Relaxed structures from a DFT study of CH2CHCH2O adsorbed on Co(0001)

They can include metastable forms and reference structures, such as a clean host or a free molecule. Learned potentials proposed many of the starting structures, and made any amorphous part.

A slab (C3Co64H5O, net moment 103.8 μB), relaxed in rev-vdW-DF2 with the first 32 atoms held:
73
Lattice="9.913 0 0 -4.9565 8.5849 0 0 0 22.5" pbc="T T F"
Co 0 1.431 6
Co 2.478 1.431 6
Co 4.957 1.431 6
Co 7.435 1.431 6
Co -1.239 3.577 6
Co 1.239 3.577 6
Co 3.717 3.577 6
Co 6.196 3.577 6
Co -2.478 5.723 6
Co 0 5.723 6
Co 2.478 5.723 6
Co 4.957 5.723 6
Co -3.717 7.87 6
Co -1.239 7.87 6
Co 1.239 7.87 6
Co 3.717 7.87 6
Co 1.239 0.715 8.001
Co 3.717 0.715 8.001
Co 6.196 0.715 8.001
Co 8.674 0.715 8.001
Co 0 2.862 8.001
Co 2.478 2.862 8.001
Co 4.957 2.862 8.001
Co 7.435 2.862 8.001
Co -1.239 5.008 8.001
Co 1.239 5.008 8.001
Co 3.717 5.008 8.001
Co 6.196 5.008 8.001
Co -2.478 7.154 8.001
Co 0 7.154 8.001
Co 2.478 7.154 8.001
Co 4.957 7.154 8.001
Co 0.009 1.436 10.037
Co 4.962 1.426 10.026
Co 7.441 1.429 10.03
Co -1.23 3.569 10.041
Co 1.241 3.57 10.038
Co 3.716 3.562 10.037
Co 6.205 3.574 10.034
Co -2.471 5.729 10.045
Co 0.011 5.715 10.039
Co 2.476 5.715 10.04
Co 4.966 5.717 10.024
Co -3.704 7.866 10.045
Co 1.247 7.869 10.028
Co 3.724 7.868 10.026
Co 2.485 1.444 10.071
Co -1.235 7.87 10.057
Co 1.206 0.663 11.992
Co 3.753 0.702 12.019
Co 6.199 0.71 11.967
Co 8.672 0.707 11.963
Co -0.004 2.853 12.008
Co 4.973 2.862 11.962
Co 7.439 2.851 11.975
Co -1.249 5.013 11.962
Co 1.249 5.012 12.014
Co 3.749 5.019 11.951
Co 6.197 5.001 11.975
Co -2.466 7.132 12.04
Co 0.036 7.135 11.964
Co 4.933 7.135 11.959
Co 2.484 7.155 11.97
Co 2.514 2.912 12.076
O 2.457 0.342 13.454
C 1.32 3.446 13.691
H 0.347 2.936 13.942
H 1.286 4.516 14.012
C 2.514 2.72 14.084
H 3.315 3.314 14.537
C 2.445 1.283 14.559
H 1.519 1.094 15.133
H 3.313 1.052 15.198

A slab (C3Co64H5O, net moment 103.6 μB), relaxed in rev-vdW-DF2 with the first 32 atoms held:
73
Lattice="9.913 0 0 -4.9565 8.5849 0 0 0 22.5" pbc="T T F"
Co 0 1.431 6
Co 2.478 1.431 6
Co 4.957 1.431 6
Co 7.435 1.431 6
Co -1.239 3.577 6
Co 1.239 3.577 6
Co 3.717 3.577 6
Co 6.196 3.577 6
Co -2.478 5.723 6
Co 0 5.723 6
Co 2.478 5.723 6
Co 4.957 5.723 6
Co -3.717 7.87 6
Co -1.239 7.87 6
Co 1.239 7.87 6
Co 3.717 7.87 6
Co 1.239 0.715 8.001
Co 3.717 0.715 8.001
Co 6.196 0.715 8.001
Co 8.674 0.715 8.001
Co 0 2.862 8.001
Co 2.478 2.862 8.001
Co 4.957 2.862 8.001
Co 7.435 2.862 8.001
Co -1.239 5.008 8.001
Co 1.239 5.008 8.001
Co 3.717 5.008 8.001
Co 6.196 5.008 8.001
Co -2.478 7.154 8.001
Co 0 7.154 8.001
Co 2.478 7.154 8.001
Co 4.957 7.154 8.001
Co 0.003 1.425 10.021
Co 4.966 1.42 10.039
Co -1.23 3.575 10.026
Co 1.254 3.569 10.039
Co 6.208 3.572 10.016
Co -2.469 5.72 10.03
Co 0.015 5.712 10.041
Co 2.485 5.715 10.047
Co 4.956 5.713 10.038
Co -3.71 7.866 10.035
Co -1.229 7.869 10.036
Co 3.727 7.862 10.032
Co 2.486 1.44 10.053
Co 7.43 1.419 10.053
Co 3.719 3.567 10.059
Co 1.243 7.874 10.05
Co 1.228 0.702 11.966
Co 3.679 0.684 12.001
Co 8.677 0.706 11.972
Co -0.021 2.839 11.951
Co 5.006 2.89 11.959
Co 7.473 2.873 11.962
Co -1.24 5.005 11.974
Co 1.242 4.998 12.01
Co 3.726 5.013 12.015
Co 6.209 5.004 11.962
Co -2.475 7.15 11.972
Co 0.007 7.115 11.968
Co 4.962 7.149 11.976
Co 2.484 7.175 11.963
Co 6.22 0.694 12.072
Co 2.45 2.862 12.078
O 4.761 1.581 13.392
C 2.606 4.111 13.722
H 3.525 4.713 13.963
C 2.676 2.705 14.08
H 1.694 4.65 14.065
C 3.979 2.059 14.521
H 1.779 2.279 14.544
H 4.616 2.776 15.071
H 3.772 1.192 15.169

A slab (C3Co64H5O, net moment 103.8 μB), relaxed in rev-vdW-DF2 with the first 32 atoms held:
73
Lattice="9.913 0 0 -4.9565 8.5849 0 0 0 22.5" pbc="T T F"
Co 0 1.431 6
Co 2.478 1.431 6
Co 4.957 1.431 6
Co 7.435 1.431 6
Co -1.239 3.577 6
Co 1.239 3.577 6
Co 3.717 3.577 6
Co 6.196 3.577 6
Co -2.478 5.723 6
Co 0 5.723 6
Co 2.478 5.723 6
Co 4.957 5.723 6
Co -3.717 7.87 6
Co -1.239 7.87 6
Co 1.239 7.87 6
Co 3.717 7.87 6
Co 1.239 0.715 8.001
Co 3.717 0.715 8.001
Co 6.196 0.715 8.001
Co 8.674 0.715 8.001
Co 0 2.862 8.001
Co 2.478 2.862 8.001
Co 4.957 2.862 8.001
Co 7.435 2.862 8.001
Co -1.239 5.008 8.001
Co 1.239 5.008 8.001
Co 3.717 5.008 8.001
Co 6.196 5.008 8.001
Co -2.478 7.154 8.001
Co 0 7.154 8.001
Co 2.478 7.154 8.001
Co 4.957 7.154 8.001
Co 0.003 1.425 10.031
Co 4.961 1.421 10.016
Co 7.439 1.435 10.038
Co -1.234 3.575 10.048
Co 3.718 3.574 10.04
Co -2.48 5.714 10.04
Co -0.005 5.714 10.042
Co 2.485 5.715 10.037
Co -3.712 7.869 10.021
Co -1.235 7.862 10.026
Co 1.243 7.861 10.03
Co 3.722 7.864 10.035
Co 2.485 1.442 10.055
Co 1.255 3.571 10.051
Co 6.2 3.58 10.06
Co 4.972 5.71 10.056
Co 1.24 0.715 11.972
Co 3.719 0.675 11.963
Co 6.197 0.703 11.962
Co 8.678 0.712 11.976
Co 0.024 2.845 11.963
Co 4.965 2.799 11.961
Co 7.442 2.849 12.015
Co -1.242 5.007 12.012
Co 1.209 5.022 11.969
Co 3.715 5.056 12.004
Co -2.482 7.181 11.95
Co 0.004 7.154 11.974
Co 2.48 7.153 11.972
Co 4.957 7.169 11.967
Co 2.455 2.852 12.07
Co 6.218 5.028 12.08
O 3.947 3.671 13.39
C 7.227 4.271 13.727
H 7.293 3.171 13.96
H -1.769 4.795 14.076
C 5.968 4.9 14.082
C 4.764 4.085 14.52
H 6.034 5.893 14.54
H 5.073 3.164 15.047
H 4.123 4.681 15.189

A slab (C3Co64H5O, net moment 103.7 μB), relaxed in rev-vdW-DF2 with the first 32 atoms held:
73
Lattice="9.913 0 0 -4.9565 8.5849 0 0 0 22.5" pbc="T T F"
Co 0 1.431 6
Co 2.478 1.431 6
Co 4.957 1.431 6
Co 7.435 1.431 6
Co -1.239 3.577 6
Co 1.239 3.577 6
Co 3.717 3.577 6
Co 6.196 3.577 6
Co -2.478 5.723 6
Co 0 5.723 6
Co 2.478 5.723 6
Co 4.957 5.723 6
Co -3.717 7.87 6
Co -1.239 7.87 6
Co 1.239 7.87 6
Co 3.717 7.87 6
Co 1.239 0.715 8.001
Co 3.717 0.715 8.001
Co 6.196 0.715 8.001
Co 8.674 0.715 8.001
Co 0 2.862 8.001
Co 2.478 2.862 8.001
Co 4.957 2.862 8.001
Co 7.435 2.862 8.001
Co -1.239 5.008 8.001
Co 1.239 5.008 8.001
Co 3.717 5.008 8.001
Co 6.196 5.008 8.001
Co -2.478 7.154 8.001
Co 0 7.154 8.001
Co 2.478 7.154 8.001
Co 4.957 7.154 8.001
Co 0.009 1.428 10.027
Co 2.491 1.427 10.021
Co 4.971 1.428 10.04
Co -1.237 3.567 10.031
Co 1.248 3.575 10.03
Co 3.735 3.574 10.032
Co -2.47 5.712 10.029
Co 0.013 5.717 10.029
Co 2.492 5.712 10.046
Co -3.708 7.864 10.037
Co -1.229 7.859 10.032
Co 1.253 7.867 10.043
Co 3.728 7.864 10.038
Co 7.441 1.439 10.059
Co 6.211 3.583 10.066
Co 4.96 5.721 10.055
Co 1.253 0.74 11.961
Co 3.701 0.696 11.957
Co 6.206 0.671 12.001
Co 8.697 0.714 11.962
Co 2.48 2.849 11.958
Co 4.95 2.802 11.998
Co 0.001 2.859 11.966
Co -1.224 5 11.955
Co 1.239 4.993 11.976
Co 3.716 4.979 12.008
Co 6.166 5.094 12.036
Co 0.006 7.136 11.974
Co 2.489 7.139 11.973
Co -2.451 7.152 11.973
Co 4.969 7.204 12.01
Co 7.46 2.865 12.068
O 6.185 2.582 13.533
C 5.267 4.83 13.842
C 5.888 6.137 13.788
H 5.175 6.995 13.933
H 4.154 4.864 13.979
H -3.09 6.32 14.335
C 5.918 3.626 14.497
H 6.872 3.919 14.969
H 5.255 3.195 15.268
